Relaxed structures: Li4SrSe2I2

One point defect at a time was put into Li4SrSe2I2: Se vacancy; I vacancy (4-fold site). The perfect cell has 36 atoms. Its lattice was held, and the atoms relaxed.

A neutral Se vacancy in Li4SrSe2I2 (P4/mmm), 36-atom cell, relaxed in PBEsol (VASP):
{"group": "I4mm", "cell": {"a": 9.372, "c": 22.518}, "sites": [["I", "8c", 0.2479, 0.2479, 0.2513], ["I", "8c", 0.2498, 0.2498, 0.4993], ["Li", "8d", 0, 0.2433, 0.3381], ["Li", "8d", 0, 0.2479, 0.6642], ["Li", "8d", 0, 0.2497, 0.1678], ["Li", "8d", 0, 0.2507, 0.8331], ["Se", "2a", 0, 0, 0.1313], ["Se", "2a", 0, 0, 0.6245], ["Se", "2a", 0, 0, 0.8678], ["Se", "4b", 0, 0.5, 0.1321], ["Se", "4b", 0, 0.5, 0.3689], ["Sr", "2a", 0, 0, 0.4903], ["Sr", "2a", 0, 0, 0.9995], ["Sr", "4b", 0, 0.5, 0.0006]]}

A neutral I vacancy (4-fold site) in Li4SrSe2I2 (P4/mmm), 36-atom cell, spin-polarized, relaxed in PBEsol (VASP):
35
Lattice="0 9.3717 0 -9.3717 0 0 4.6859 4.6859 11.2588" pbc="T T T"
I -4.691 4.689 0.037
I 0 4.689 0.008
I -4.688 9.375 0.011
Li -4.688 2.335 1.916
Li -0.002 2.336 1.868
Li -7.036 4.689 1.914
Li -2.338 4.689 1.908
Li -4.688 7.042 1.916
Li -0.002 7.041 1.868
Li -7.045 9.375 1.873
Li -2.332 9.375 1.879
Se -7.042 2.336 2.684
Se -2.335 2.338 2.683
Se -7.042 7.042 2.684
Se -2.335 7.04 2.683
I -4.757 4.689 5.643
I -0.039 4.689 5.629
Sr -2.378 7.036 5.639
Sr 2.237 7.093 5.64
I -4.721 9.375 5.636
Sr -2.378 11.713 5.639
Sr 2.237 11.657 5.64
Se -2.332 7.039 8.595
Se 2.331 7.043 8.596
Se -2.332 11.71 8.595
Se 2.331 11.707 8.596
Li -2.335 4.689 9.375
Li 2.334 4.689 9.363
Li -4.686 7.042 9.362
Li -0.001 7.042 9.412
Li -2.329 9.375 9.395
Li 2.328 9.375 9.407
Li -4.686 11.708 9.362
Li -0.001 11.708 9.412
I -4.69 4.689 11.242
